Relaxed point defects in Ca2MgO3 (P-3m1)

Each is one defect in a periodic cell, named by the atoms that it adds and removes. Nearby atoms may have rearranged, and its site needn't be the most stable one. Unless it was free, the lattice is the bulk crystal's, which may come from another functional.

One O vacancy (Ca18Mg9O26), loosely relaxed in r2SCAN:
53
Lattice="-9.7709 0 0 -4.8854 -8.4618 0 -4.8854 2.8206 7.999" pbc="T T T"
Mg -11.445 -8.433 0.006
Mg -8.091 -8.437 0.015
Mg -4.891 -2.88 0.013
O -13.022 -7.521 1.158
O -9.766 -7.502 1.17
O -6.509 -7.521 1.16
O -11.398 -4.701 1.164
O -8.14 -4.704 1.164
O -4.884 -4.704 1.16
O -9.768 -1.883 1.161
O -6.53 -1.893 1.169
O -3.238 -1.886 1.166
Ca -14.651 -6.583 2.581
Ca -11.391 -6.577 2.582
Ca -8.147 -6.578 2.58
Ca -13.021 -3.758 2.577
Ca -9.769 -3.761 2.579
Ca -6.518 -3.76 2.578
Ca -11.392 -0.946 2.577
Ca -8.146 -0.945 2.579
Ca -4.88 -0.94 2.557
O -13.025 -5.636 3.989
O -9.766 -5.638 4.001
O -6.512 -5.641 3.988
O -11.395 -2.821 3.999
O -8.14 -2.823 3.999
O -4.883 -2.817 3.988
O -9.772 -0.004 3.991
O -6.508 -0.006 3.982
O -3.254 -0.005 3.988
Ca -14.656 -4.675 5.391
Ca -11.4 -4.705 5.417
Ca -8.135 -4.704 5.417
Ca -13.03 -1.878 5.404
Ca -9.765 -1.879 5.418
Ca -6.508 -1.878 5.407
Ca -11.42 0.93 5.39
Ca -8.114 0.925 5.392
Ca -4.884 0.936 5.404
O -9.766 -3.764 6.833
O -16.285 -3.742 6.827
O -13.019 -3.742 6.83
O -11.407 -0.954 6.829
O -8.125 -0.953 6.826
O -14.652 -0.94 6.827
O -13.043 1.872 6.828
O -6.493 1.872 6.829
Mg -14.651 -2.817 7.998
Mg -11.404 -2.82 7.986
Mg -8.133 -2.818 7.988
Mg -13.028 0 7.994
Mg -6.511 -0.002 7.992
Mg -4.885 2.816 7.993

One O vacancy (Ca18Mg9O26, charge +1, atomic moments summing to 0.3 μB), relaxed in r2SCAN:
53
Lattice="-9.7709 0 0 -4.8854 -8.4618 0 -4.8854 2.8206 7.999" pbc="T T T"
O -13.034 -7.529 1.17
O -9.772 -7.53 1.154
O -6.511 -7.529 1.171
O -11.405 -4.703 1.154
O -8.139 -4.703 1.153
O -4.887 -4.696 1.151
O -9.772 -1.88 1.169
O -6.505 -1.89 1.151
O -3.267 -1.89 1.151
Ca -14.659 -6.519 2.503
Ca -11.46 -0.978 2.503
Ca -8.087 -0.978 2.504
Ca -11.399 -6.584 2.58
Ca -8.146 -6.584 2.58
Ca -13.03 -3.765 2.576
Ca -9.773 -3.768 2.58
Ca -6.517 -3.765 2.578
Ca -4.887 -0.943 2.578
O -16.269 -5.675 3.992
O -13.046 -5.674 3.992
O -9.772 -5.646 3.998
O -11.384 -2.796 3.992
O -8.16 -2.796 3.992
O -4.887 -2.825 3.987
O -12.995 -0.004 3.992
O -6.549 -0.005 3.992
Ca -14.656 -4.703 5.405
Ca -11.4 -4.705 5.408
Ca -8.142 -4.705 5.407
Ca -13.031 -1.888 5.404
Ca -6.512 -1.887 5.405
Ca -4.886 0.934 5.407
Ca -9.772 -1.952 5.481
Ca -11.458 0.969 5.481
Ca -8.085 0.969 5.481
O -16.291 -3.768 6.83
O -13.024 -3.768 6.831
O -9.772 -3.775 6.833
O -14.658 -0.939 6.83
O -11.398 -0.943 6.814
O -8.148 -0.942 6.813
O -13.039 1.881 6.833
O -9.772 1.872 6.815
O -6.506 1.882 6.833
Mg -16.271 -5.618 7.992
Mg -13.042 -5.618 7.992
Mg -17.885 -2.825 7.992
Mg -14.658 -2.825 7.992
Mg -11.431 -2.824 7.991
Mg -16.272 -0.031 7.992
Mg -13.046 -0.032 7.992
Mg -9.774 -0.001 7.993
Mg -4.885 2.814 7.99

One Ca vacancy (Ca17Mg9O27), loosely relaxed in r2SCAN:
53
Lattice="-9.7709 0 0 -4.8854 -8.4618 0 -4.8854 2.8206 7.999" pbc="T T T"
Mg -8.185 -8.41 0.021
Mg -11.321 -2.866 0.041
Mg -4.954 -2.811 0.021
Mg -14.644 -8.399 0.094
Mg -13.076 -5.683 0.093
Mg -6.437 -5.685 0.149
O -12.936 -7.576 1.019
O -6.62 -7.565 1.072
O -8.12 -4.715 1.146
O -4.901 -4.588 1.073
O -9.776 -7.521 1.194
O -11.412 -4.723 1.21
O -9.761 -1.861 1.209
O -6.518 -1.88 1.195
O -3.213 -1.904 1.194
Ca -13.087 -3.797 2.498
Ca -11.395 -0.867 2.502
Ca -11.483 -6.65 2.558
Ca -8.08 -6.567 2.599
Ca -9.759 -3.771 2.618
Ca -6.495 -3.826 2.601
Ca -4.869 -0.95 2.597
Ca -8.125 -0.837 2.557
O -13.559 -6.338 3.862
O -9.441 0.785 3.864
O -9.902 -5.641 4.022
O -14.607 -2.889 3.988
O -11.392 -2.826 4.02
O -8.211 -2.711 4.021
O -12.947 -0.009 3.989
O -6.458 -0.035 4.028
O -6.72 -5.527 4.107
Ca -14.725 -4.785 5.362
Ca -13.014 -1.889 5.424
Ca -6.485 -1.926 5.412
Ca -4.834 0.934 5.411
Ca -11.363 1.036 5.363
Ca -11.371 -4.688 5.526
Ca -8.187 -4.676 5.475
Ca -9.769 -1.913 5.523
Ca -8.016 0.865 5.627
O -16.243 -3.779 6.806
O -13.089 -3.818 6.755
O -8.112 -1.002 6.841
O -11.382 -0.864 6.757
O -12.994 1.851 6.806
O -6.446 1.882 6.842
O -9.818 -3.734 6.872
O -14.652 -0.944 6.863
O -9.74 1.86 6.886
Mg -14.651 -2.863 7.993
Mg -12.99 0.014 7.993
Mg -11.397 2.816 7.99

Mg in place of one Ca atom (Ca17Mg10O27), loosely relaxed in r2SCAN:
54
Lattice="-9.7709 0 0 -4.8854 -8.4618 0 -4.8854 2.8206 7.999" pbc="T T T"
Mg -14.654 -8.418 0.038
Mg -6.475 -5.664 0.033
Mg -3.296 -5.661 0.034
Mg -9.771 -5.648 0.005
Mg -8.136 -2.816 0.003
Mg -1.635 -2.816 0.003
O -13.123 -7.464 1.234
O -9.772 -7.53 1.163
O -6.422 -7.465 1.231
O -4.888 -4.809 1.231
O -11.402 -4.702 1.16
O -8.14 -4.7 1.159
O -9.77 -1.878 1.16
O -6.507 -1.875 1.163
O -3.262 -1.875 1.163
Mg -14.656 -6.582 2.607
Ca -11.426 -6.583 2.577
Ca -8.118 -6.582 2.576
Ca -13.044 -3.779 2.575
Ca -9.771 -3.76 2.574
Ca -6.501 -3.78 2.577
Ca -11.389 -0.914 2.577
Ca -8.154 -0.914 2.577
Ca -4.885 -0.938 2.597
O -16.21 -5.683 3.926
O -13.105 -5.682 3.927
O -9.77 0.088 3.929
O -9.77 -5.642 3.997
O -14.656 -2.818 4.01
O -11.402 -2.819 3.997
O -8.141 -2.818 3.997
O -13.029 0.002 4.01
O -6.512 0 4.01
Ca -14.659 -4.712 5.386
Ca -11.409 -4.708 5.398
Ca -8.13 -4.706 5.399
Ca -13.021 -1.881 5.428
Ca -9.771 -1.868 5.399
Ca -6.52 -1.883 5.429
Ca -11.39 0.948 5.386
Ca -8.15 0.947 5.386
Ca -4.885 0.948 5.429
O -16.291 -3.782 6.839
O -13.024 -3.782 6.837
O -9.771 -3.761 6.803
O -14.656 -0.939 6.836
O -11.375 -0.932 6.839
O -8.167 -0.932 6.839
O -13.012 1.9 6.84
O -9.771 1.881 6.824
O -6.531 1.899 6.84
Mg -9.771 0.022 7.983
Mg -11.38 2.811 7.979
Mg -8.157 2.814 7.982

Mg in place of one Ca atom (Ca17Mg10O27, charge +2), loosely relaxed in r2SCAN:
54
Lattice="-9.7709 0 0 -4.8854 -8.4618 0 -4.8854 2.8206 7.999" pbc="T T T"
Mg -9.77 -5.686 0.016
O -9.77 -1.928 1.129
O -6.543 -1.809 1.141
O -3.225 -1.811 1.143
O -9.772 -7.556 1.162
O -11.437 -4.751 1.16
O -8.102 -4.748 1.162
O -4.885 -4.618 1.155
O -13.875 -7.394 1.317
O -5.676 -7.393 1.314
Ca -11.405 -6.566 2.61
Ca -8.132 -6.568 2.603
Ca -13.039 -3.754 2.568
Ca -9.77 -3.776 2.559
Ca -6.498 -3.749 2.568
Ca -4.885 -0.956 2.59
Ca -11.35 -0.946 2.595
Ca -8.189 -0.944 2.595
Mg -14.655 -6.504 2.984
O -16.212 -5.672 3.945
O -13.1 -5.672 3.947
O -9.767 -5.683 3.956
O -14.653 -2.827 4.025
O -11.392 -2.808 3.968
O -8.148 -2.806 3.965
O -6.532 -0.001 3.963
O -3.236 -0.002 3.963
O -9.77 0.104 3.987
Ca -14.658 -4.673 5.413
Ca -11.393 -4.688 5.401
Ca -8.142 -4.682 5.401
Ca -13.016 -1.907 5.426
Ca -6.521 -1.909 5.423
Ca -9.767 -1.846 5.361
Ca -11.421 0.92 5.395
Ca -8.117 0.919 5.395
Ca -4.883 0.895 5.381
O -9.77 -3.699 6.755
O -14.655 -0.972 6.824
O -11.395 -0.923 6.826
O -8.142 -0.923 6.824
O -9.77 1.839 6.781
O -13.027 1.904 6.846
O -6.513 1.901 6.847
O -12.98 -3.852 6.914
O -16.329 -3.847 6.915
Mg -14.657 2.611 7.88
Mg -11.243 2.684 7.877
Mg -8.297 2.684 7.879
Mg -11.282 -2.693 7.969
Mg -8.258 -2.689 7.967
Mg -16.284 -0.037 7.995
Mg -13.026 -0.035 7.993
Mg -9.768 -0.018 7.982

Ca in place of one Mg atom (Ca19Mg8O27), loosely relaxed in r2SCAN:
54
Lattice="-9.7709 0 0 -4.8854 -8.4618 0 -4.8854 2.8206 7.999" pbc="T T T"
O -12.939 -7.471 1.214
O -9.769 -7.523 1.161
O -6.599 -7.474 1.217
O -11.4 -4.701 1.159
O -8.141 -4.702 1.159
O -4.885 -4.696 1.156
O -9.769 -1.982 1.215
O -6.508 -1.885 1.156
O -3.261 -1.884 1.156
Ca -14.655 -6.56 2.587
Ca -11.379 -6.57 2.599
Ca -8.161 -6.569 2.597
Ca -13.031 -3.759 2.574
Ca -9.771 -3.786 2.597
Ca -6.51 -3.76 2.575
Ca -11.417 -0.952 2.587
Ca -8.123 -0.95 2.586
Ca -4.886 -0.946 2.575
O -13.032 -5.631 3.993
O -9.769 -5.642 4.036
O -6.507 -5.633 3.993
O -11.409 -2.823 3.993
O -8.13 -2.821 3.992
O -4.884 -2.822 3.993
O -9.77 -0.001 3.95
O -6.506 -0.011 3.993
O -3.263 -0.01 3.993
Ca -14.655 -4.698 5.412
Ca -11.415 -4.693 5.4
Ca -8.122 -4.691 5.399
Ca -13.029 -1.883 5.412
Ca -9.769 -1.858 5.386
Ca -6.509 -1.885 5.412
Ca -11.378 0.928 5.388
Ca -8.161 0.928 5.387
Ca -4.885 0.918 5.4
O -16.278 -3.76 6.83
O -13.032 -3.758 6.829
O -9.771 -3.659 6.772
O -14.655 -0.948 6.829
O -11.397 -0.941 6.826
O -8.141 -0.941 6.826
O -12.94 1.829 6.771
O -6.602 1.828 6.773
O -9.77 1.881 6.826
Mg -16.245 -5.638 7.992
Ca -9.77 -5.641 7.993
Mg -14.651 -2.82 7.998
Mg -11.412 -2.788 7.992
Mg -8.123 -2.788 7.993
Mg -13.008 -0.029 7.992
Mg -9.774 0 7.987
Mg -6.537 -0.032 7.993
Mg -8.178 2.817 7.994

Ca in place of one Mg atom (Ca19Mg8O27, charge +2), loosely relaxed in r2SCAN:
54
Lattice="-9.7709 0 0 -4.8854 -8.4618 0 -4.8854 2.8206 7.999" pbc="T T T"
Mg -6.546 -5.601 0.008
Mg -4.88 -2.835 0.011
Mg -3.282 -0.001 0.001
Mg -8.137 -2.979 0.12
O -12.832 -8.02 0.625
O -11.436 -4.761 1.146
O -3.246 -1.881 1.146
O -9.734 -7.525 1.195
O -4.859 -4.767 1.153
O -8.153 -4.714 1.199
O -9.803 -1.99 1.211
O -6.432 -1.956 1.194
O -6.632 -7.461 1.274
Ca -11.355 -6.569 2.595
Ca -8.176 -6.563 2.639
Ca -13.035 -3.765 2.56
Ca -9.801 -3.785 2.615
Ca -6.497 -3.776 2.606
Ca -11.451 -0.966 2.628
Ca -8.127 -1.045 2.557
Ca -4.855 -0.975 2.6
Ca -14.768 -6.529 2.655
O -13.038 -5.677 3.915
O -9.786 0.016 3.934
O -6.534 0.002 3.927
O -14.642 -2.821 4.001
O -11.427 -2.82 4.001
O -8.142 -2.821 4.001
O -9.786 -5.658 4.069
O -16.305 -5.641 4.074
O -13.04 0.036 4.087
Ca -4.997 0.887 5.348
Ca -14.623 -4.666 5.4
Ca -11.449 -4.673 5.374
Ca -8.124 -4.598 5.445
Ca -13.034 -1.875 5.441
Ca -9.802 -1.854 5.386
Ca -6.496 -1.865 5.395
Ca -11.358 0.931 5.41
Ca -8.177 0.922 5.361
O -6.636 1.819 6.729
O -16.202 -3.687 6.809
O -9.796 -3.65 6.792
O -14.629 -0.875 6.85
O -8.152 -0.926 6.803
O -9.734 1.885 6.807
O -13.015 -3.759 6.856
O -11.434 -0.88 6.854
O -12.836 2.355 7.367
Mg -8.139 -2.656 7.881
Mg -15.881 -5.639 7.998
Ca -10.053 -5.64 7.998
Mg -14.65 -2.805 7.991
Mg -6.547 -0.036 7.994

One interstitial O atom (Ca18Mg9O28), loosely relaxed in r2SCAN:
55
Lattice="-9.7709 0 0 -4.8854 -8.4618 0 -4.8854 2.8206 7.999" pbc="T T T"
Mg -8.108 -8.43 0.011
Mg -9.748 -5.644 0.005
Mg -4.862 -2.852 0.004
Mg -11.387 -2.848 0.002
O -13.608 -7.41 1.02
O -6.535 -7.501 1.144
O -9.771 -1.883 1.142
O -6.446 -1.944 1.131
O -3.226 -1.873 1.148
O -9.638 -7.518 1.156
O -11.39 -4.693 1.171
O -8.126 -4.68 1.165
O -4.876 -4.669 1.165
O -12.198 -7.733 1.256
Ca -8.112 -6.549 2.582
Ca -13.015 -3.727 2.572
Ca -9.733 -3.72 2.582
Ca -6.505 -3.727 2.586
Ca -11.386 -0.913 2.566
Ca -8.128 -0.91 2.562
Ca -4.88 -0.914 2.562
Ca -14.724 -6.492 2.686
Ca -11.261 -6.46 2.726
O -16.293 -5.599 4.044
O -13.009 -5.619 3.993
O -11.383 -2.796 3.974
O -8.116 -2.777 3.98
O -4.863 -2.799 3.987
O -9.754 0.039 3.982
O -6.472 0.025 4.031
O -3.235 0.019 3.986
O -9.688 -5.588 4.055
Ca -14.627 -4.654 5.41
Ca -11.384 -4.656 5.41
Ca -13.012 -1.86 5.402
Ca -6.491 -1.865 5.405
Ca -9.75 -1.845 5.381
Ca -11.39 0.937 5.402
Ca -8.111 0.945 5.409
Ca -4.842 0.938 5.422
Ca -8.118 -4.659 5.465
O -16.245 -3.74 6.82
O -13.007 -3.735 6.811
O -9.807 -3.689 6.759
O -14.639 -0.933 6.833
O -11.382 -0.927 6.808
O -8.124 -0.932 6.835
O -12.995 1.877 6.839
O -9.717 1.881 6.788
O -6.502 1.894 6.811
Mg -11.181 2.697 7.894
Mg -5.015 2.72 7.938
Mg -11.376 -2.807 7.986
Mg -8.161 -2.759 7.981
Mg -12.989 -0.006 7.989

One interstitial O atom (Ca18Mg9O28, charge +2), loosely relaxed in r2SCAN:
55
Lattice="-9.7709 0 0 -4.8854 -8.4618 0 -4.8854 2.8206 7.999" pbc="T T T"
Mg -11.357 -2.801 0.006
O -12.393 -7.209 0.66
O -9.72 -7.506 1.147
O -3.24 -1.861 1.147
O -6.548 -7.508 1.169
O -8.108 -4.685 1.16
O -4.835 -4.681 1.166
O -11.36 -4.647 1.152
O -9.781 -1.917 1.158
O -6.475 -1.869 1.171
O -13.507 -7.79 1.336
Ca -8.132 -6.559 2.599
Ca -11.351 -6.535 2.621
Ca -9.75 -3.757 2.59
Ca -12.998 -3.727 2.587
Ca -6.488 -3.749 2.587
Ca -11.374 -0.93 2.583
Ca -4.845 -0.928 2.587
Ca -14.739 -6.495 2.671
Ca -8.126 -1.049 2.668
O -16.302 -5.611 4.045
O -13.007 -5.626 3.98
O -9.752 -5.628 4.01
O -14.63 -2.794 3.99
O -11.375 -2.806 3.999
O -8.119 -2.845 4.033
O -13.005 0.015 3.993
O -9.749 0.006 4.001
O -6.497 0.028 3.965
Ca -14.606 -4.672 5.403
Ca -11.372 -4.676 5.417
Ca -12.993 -1.865 5.421
Ca -9.765 -1.874 5.42
Ca -6.465 -1.817 5.379
Ca -11.389 0.927 5.407
Ca -8.117 0.955 5.404
Ca -4.848 0.951 5.41
Ca -8.116 -4.682 5.49
O -12.99 -3.747 6.827
O -16.171 -3.629 6.751
O -14.621 -0.915 6.821
O -11.365 -0.926 6.85
O -8.12 -0.898 6.82
O -9.733 1.885 6.813
O -6.499 1.889 6.823
O -9.75 -3.733 6.856
O -12.989 1.874 6.863
Mg -8.125 -2.581 7.948
Mg -12.991 -5.624 7.991
Mg -14.61 -2.781 7.989
Mg -11.375 -2.826 7.995
Mg -13.019 -0.006 7.994
Mg -9.733 -0.004 7.998
Mg -11.219 2.613 7.952
Mg -4.999 2.724 7.952

One interstitial O atom (Ca18Mg9O28, charge +1, atomic moments summing to 0.9 μB), loosely relaxed in r2SCAN:
55
Lattice="-9.7709 0 0 -4.8854 -8.4618 0 -4.8854 2.8206 7.999" pbc="T T T"
Mg -8.108 -8.443 0.004
Mg -11.361 -2.803 0.01
Mg -4.849 -2.823 0.001
O -12.351 -7.197 0.655
O -9.727 -7.515 1.148
O -6.542 -7.517 1.166
O -8.113 -4.684 1.17
O -4.839 -4.683 1.173
O -11.371 -4.647 1.153
O -9.782 -1.904 1.16
O -6.477 -1.868 1.176
O -3.241 -1.866 1.152
O -13.481 -7.757 1.295
Ca -8.132 -6.562 2.589
Ca -11.332 -6.529 2.631
Ca -9.751 -3.755 2.59
Ca -12.996 -3.724 2.589
Ca -6.491 -3.748 2.589
Ca -11.381 -0.928 2.581
Ca -4.841 -0.928 2.587
Ca -14.74 -6.508 2.666
Ca -8.13 -1.035 2.655
O -16.294 -5.613 4.041
O -13.008 -5.631 3.974
O -9.752 -5.627 4.016
O -14.633 -2.803 3.999
O -11.376 -2.806 4.004
O -8.119 -2.831 4.029
O -13.007 0.013 4
O -9.751 0.011 3.996
O -6.497 0.026 3.964
Ca -14.601 -4.681 5.397
Ca -11.373 -4.67 5.42
Ca -12.997 -1.867 5.425
Ca -9.766 -1.873 5.419
Ca -6.471 -1.823 5.381
Ca -11.389 0.928 5.41
Ca -4.844 0.949 5.417
Ca -8.118 0.955 5.399
Ca -8.123 -4.687 5.474
O -16.181 -3.658 6.754
O -13.002 -3.748 6.827
O -14.625 -0.922 6.825
O -11.367 -0.927 6.847
O -8.121 -0.899 6.812
O -9.727 1.875 6.807
O -6.501 1.887 6.818
O -9.749 -3.736 6.858
O -12.986 1.875 6.859
Mg -14.602 -2.779 7.997
Mg -11.378 -2.822 7.998
Mg -8.143 -2.562 7.961
Mg -13.018 -0.004 7.996
Mg -11.197 2.606 7.954
Mg -5.018 2.728 7.96

One interstitial Ca atom (Ca19Mg9O27, atomic moments summing to 1.1 μB), loosely relaxed in r2SCAN:
55
Lattice="-9.7709 0 0 -4.8854 -8.4618 0 -4.8854 2.8206 7.999" pbc="T T T"
Mg -8.142 -8.378 0.053
Mg -11.33 -2.862 0.05
Mg -4.957 -2.864 0.052
O -13.026 -7.523 1.134
O -9.716 -7.512 1.119
O -6.568 -7.506 1.125
O -11.369 -4.658 1.123
O -4.925 -4.664 1.125
O -9.795 -1.93 1.122
O -6.495 -1.933 1.118
O -3.256 -1.883 1.127
O -8.142 -4.702 1.165
Ca -14.906 -6.442 2.435
Ca -11.141 -6.441 2.419
Ca -8.139 -1.236 2.415
Ca -8.146 -6.585 2.616
Ca -13.031 -3.764 2.566
Ca -9.773 -3.76 2.613
Ca -6.513 -3.756 2.615
Ca -11.402 -0.938 2.565
Ca -4.877 -0.946 2.563
Ca -8.136 0.932 3.418
O -9.737 -5.622 4.018
O -6.55 -5.621 4.011
O -8.144 -2.859 4.019
O -11.394 -2.825 3.975
O -4.89 -2.824 3.978
O -6.373 -0.074 4.044
O -3.257 0.004 3.979
O -13.04 -5.505 4.069
O -9.905 -0.056 4.063
Ca -13.026 -1.882 5.349
Ca -14.673 -4.696 5.416
Ca -11.389 -4.698 5.413
Ca -8.143 -4.7 5.439
Ca -9.767 -1.888 5.412
Ca -6.522 -1.886 5.409
Ca -11.412 0.952 5.416
Ca -4.88 0.951 5.411
Ca -8.149 0.947 5.854
O -13.027 -3.732 6.821
O -14.631 -0.955 6.821
O -11.425 -0.956 6.822
O -16.278 -3.754 6.862
O -9.775 -3.759 6.861
O -8.144 -0.996 6.889
O -13.03 1.873 6.864
O -9.825 1.911 6.894
O -6.464 1.909 6.888
Mg -14.603 -2.789 7.929
Mg -11.451 -2.791 7.925
Mg -13.028 -0.063 7.93
Mg -16.289 -5.639 7.977
Mg -9.768 -5.639 7.979
Mg -8.143 -2.824 7.98

One interstitial Ca atom (Ca19Mg9O27, charge -2), loosely relaxed in r2SCAN:
55
Lattice="-9.7709 0 0 -4.8854 -8.4618 0 -4.8854 2.8206 7.999" pbc="T T T"
Mg -14.636 -8.456 0.007
Mg -11.413 -8.456 0.001
Mg -8.141 -8.402 0.027
Mg -13.025 -5.663 0.01
Mg -4.936 -2.853 0.026
Mg -11.355 -2.848 0.027
O -13.017 -7.535 1.051
O -9.709 -7.506 1.103
O -6.577 -7.499 1.111
O -11.359 -4.655 1.109
O -4.936 -4.66 1.112
O -9.792 -1.939 1.108
O -6.497 -1.941 1.102
O -3.249 -1.887 1.124
O -8.148 -4.698 1.168
Ca -11.142 -6.453 2.469
Ca -14.906 -6.444 2.493
Ca -8.131 -1.226 2.463
Ca -8.143 -6.588 2.623
Ca -13.031 -3.792 2.567
Ca -9.776 -3.758 2.621
Ca -6.509 -3.758 2.623
Ca -11.383 -0.929 2.564
Ca -4.876 -0.947 2.554
Ca -8.133 0.933 3.375
O -9.711 -5.606 4.04
O -6.578 -5.606 4.037
O -8.144 -2.886 4.039
O -11.396 -2.824 3.977
O -4.883 -2.821 3.977
O -6.327 -0.097 4.032
O -3.257 -0.006 3.977
O -13.062 -5.47 4.1
O -9.947 -0.053 4.084
Ca -13.028 -1.881 5.346
Ca -14.683 -4.694 5.418
Ca -11.388 -4.715 5.405
Ca -9.75 -1.877 5.401
Ca -6.536 -1.878 5.395
Ca -11.418 0.959 5.416
Ca -4.891 0.958 5.399
Ca -8.146 -4.696 5.453
Ca -8.155 0.951 5.744
O -13.021 -3.723 6.822
O -14.624 -0.96 6.818
O -11.43 -0.966 6.822
O -9.787 -3.751 6.861
O -16.269 -3.745 6.865
O -8.14 -0.988 6.903
O -13.032 1.86 6.864
O -9.824 1.909 6.905
O -6.468 1.901 6.903
Mg -14.62 -2.795 7.94
Mg -11.434 -2.8 7.942
Mg -13.031 -0.046 7.939

One interstitial Ca atom (Ca19Mg9O27, charge -1, atomic moments summing to 0.6 μB), loosely relaxed in r2SCAN:
55
Lattice="-9.7709 0 0 -4.8854 -8.4618 0 -4.8854 2.8206 7.999" pbc="T T T"
Mg -8.144 -8.387 0.036
Mg -11.343 -2.855 0.031
Mg -4.951 -2.858 0.036
O -13.066 -7.496 1.104
O -9.707 -7.499 1.118
O -6.58 -7.5 1.12
O -11.374 -4.654 1.106
O -4.935 -4.656 1.119
O -9.801 -1.927 1.106
O -6.499 -1.945 1.117
O -3.267 -1.874 1.122
O -8.15 -4.697 1.165
Ca -11.142 -6.436 2.445
Ca -8.141 -1.237 2.442
Ca -14.903 -6.441 2.457
Ca -8.144 -6.579 2.622
Ca -13.028 -3.756 2.558
Ca -9.779 -3.757 2.621
Ca -6.517 -3.761 2.622
Ca -11.404 -0.943 2.559
Ca -4.9 -0.933 2.57
Ca -8.131 0.931 3.402
O -9.719 -5.621 4.034
O -6.559 -5.617 4.02
O -13.014 -5.476 4.048
O -8.136 -2.875 4.035
O -11.399 -2.822 3.973
O -4.889 -2.825 3.977
O -3.256 0.004 3.977
O -9.911 -0.095 4.051
O -6.366 -0.084 4.1
Ca -13.029 -1.879 5.343
Ca -14.668 -4.707 5.403
Ca -11.378 -4.698 5.402
Ca -8.139 -4.702 5.446
Ca -9.763 -1.901 5.403
Ca -6.52 -1.903 5.419
Ca -11.4 0.952 5.405
Ca -4.869 0.955 5.42
Ca -8.148 0.944 5.8
O -13.021 -3.732 6.815
O -14.618 -0.962 6.824
O -11.424 -0.962 6.817
O -16.267 -3.764 6.87
O -9.78 -3.758 6.86
O -8.146 -1.001 6.888
O -13.018 1.868 6.871
O -9.823 1.909 6.901
O -6.463 1.913 6.89
Mg -14.609 -2.793 7.935
Mg -11.443 -2.796 7.936
Mg -13.028 -0.056 7.935
Mg -16.296 -5.635 7.996
Mg -9.763 -5.63 7.995
Mg -8.148 -2.832 7.995

One interstitial Ca atom (Ca19Mg9O27, charge +1, atomic moments summing to 0.5 μB), loosely relaxed in r2SCAN:
55
Lattice="-9.7709 0 0 -4.8854 -8.4618 0 -4.8854 2.8206 7.999" pbc="T T T"
Mg -11.314 -2.871 0.047
Mg -8.146 -8.368 0.052
Mg -4.97 -2.865 0.051
O -9.71 -7.508 1.133
O -6.582 -7.515 1.132
O -11.381 -4.655 1.113
O -4.926 -4.645 1.129
O -9.802 -1.92 1.114
O -6.495 -1.939 1.131
O -3.272 -1.871 1.111
O -13.095 -7.477 1.217
O -8.147 -4.699 1.162
Ca -14.928 -6.423 2.38
Ca -11.13 -6.427 2.399
Ca -8.139 -1.251 2.401
Ca -8.146 -6.573 2.617
Ca -9.775 -3.76 2.616
Ca -6.522 -3.763 2.617
Ca -13.026 -3.726 2.555
Ca -11.426 -0.958 2.556
Ca -4.899 -0.933 2.575
Ca -8.136 0.936 3.454
O -9.74 -5.634 4.014
O -6.529 -5.634 3.999
O -12.996 -5.507 4.011
O -8.135 -2.853 4.013
O -11.397 -2.822 3.974
O -4.893 -2.827 3.976
O -9.868 -0.098 4.021
O -3.256 0.01 3.975
O -6.417 -0.061 4.125
Ca -13.031 -1.878 5.341
Ca -14.666 -4.699 5.405
Ca -11.376 -4.686 5.406
Ca -8.134 -4.706 5.444
Ca -9.773 -1.911 5.408
Ca -6.506 -1.917 5.432
Ca -11.407 0.945 5.407
Ca -4.852 0.95 5.431
Ca -8.132 0.931 5.922
O -13.023 -3.738 6.81
O -14.623 -0.96 6.823
O -11.419 -0.957 6.81
O -16.278 -3.776 6.878
O -9.771 -3.763 6.86
O -8.149 -1.018 6.879
O -13.013 1.883 6.879
O -9.826 1.912 6.881
O -6.451 1.923 6.878
Mg -14.592 -2.786 7.924
Mg -11.464 -2.784 7.923
Mg -13.026 -0.074 7.923
Mg -16.274 -5.647 7.976
Mg -9.78 -5.636 7.974
Mg -8.151 -2.816 7.975

One Mg vacancy (Ca18Mg8O27), loosely relaxed in r2SCAN:
53
Lattice="-9.7709 0 0 -4.8854 -8.4618 0 -4.8854 2.8206 7.999" pbc="T T T"
Mg -7.993 -8.452 0.004
Mg -9.798 -5.634 0.02
Mg -6.493 -5.648 0.025
Mg -4.886 -2.792 0.005
Mg -6.162 -0.052 0.001
O -13.025 -8.414 0.077
Mg -8.184 -2.952 0.069
O -9.827 -7.501 1.231
O -11.479 -4.803 1.186
O -8.155 -4.709 1.208
O -4.855 -4.696 1.179
O -6.409 -1.912 1.21
O -3.242 -1.858 1.162
O -6.664 -7.407 1.27
O -9.788 -2.138 1.262
Ca -8.175 -0.997 2.421
Ca -11.352 -0.921 2.477
Ca -14.771 -6.529 2.58
Ca -6.519 -3.754 2.628
Ca -13.012 -3.734 2.604
Ca -4.839 -0.935 2.637
Ca -8.18 -6.554 2.667
Ca -11.324 -6.522 2.733
Ca -9.784 -3.814 2.688
O -13.047 -5.643 3.941
O -6.53 0.013 3.942
O -9.757 0.052 3.868
O -14.649 -2.809 4.015
O -11.415 -2.81 4.017
O -8.136 -2.799 3.997
O -9.775 -5.652 4.144
O -16.288 -5.624 4.06
O -13.035 0.029 4.077
Ca -9.788 -1.791 5.325
Ca -8.163 0.952 5.348
Ca -14.616 -4.668 5.408
Ca -13.014 -1.876 5.432
Ca -6.514 -1.848 5.383
Ca -11.376 0.936 5.387
Ca -4.919 0.964 5.541
Ca -11.335 -4.672 5.574
Ca -8.174 -4.668 5.675
O -16.209 -3.693 6.83
O -9.757 -3.455 6.784
O -14.657 -0.942 6.85
O -11.422 -0.882 6.842
O -8.147 -0.863 6.799
O -6.653 1.812 6.759
O -9.754 1.883 6.798
O -13.019 -3.757 6.867
O -12.909 1.797 7.015
Mg -8.194 -2.537 7.885
Mg -6.487 0.082 7.998
